Relaxed crystal structures

Na2SeO4 (Fddd), relaxed in PBE:
{"group": "Fddd", "origin": 2, "cell": {"a": 6.199, "b": 10.355, "c": 12.775}, "sites": [["Na", "16f", 0.125, 0.4392, 0.125], ["Se", "8a", 0.125, 0.125, 0.125], ["O", "32h", 0.0296, 0.2775, 0.4473]]}

Na2B4O7 (P312), relaxed in PBE:
{"group": "P312", "cell": {"a": 4.475, "c": 7.296}, "sites": [["Na", "1e", "2/3", "1/3", 0], ["Na", "1f", "2/3", "1/3", 0.5], ["B", "2g", 0, 0, 0.198], ["B", "2h", "1/3", "2/3", 0.263], ["O", "1a", 0, 0, 0], ["O", "6l", 0.2859, 0.3373, 0.2665]]}

NaB3O5 (Pc), relaxed in PBE:
{"group": "Pc", "cell": {"a": 4.419, "b": 4.4, "c": 10.368, "beta": 108.36}, "sites": [["Na", "2a", 0.791, 0.7565, 0.25], ["B", "2a", 0.0194, 0.6999, 0.0028], ["B", "2a", 0.2279, 0.1878, 0.1264], ["B", "2a", 0.4146, 0.746, 0.8751], ["O", "2a", 0.2, 0.8757, 0.1243], ["O", "2a", 0.0711, 0.3682, 0.0214], ["O", "2a", 0.446, 0.3028, 0.2466], ["O", "2a", 0.1089, 0.7815, 0.8809], ["O", "2a", 0.6786, 0.7549, 0.9859]]}
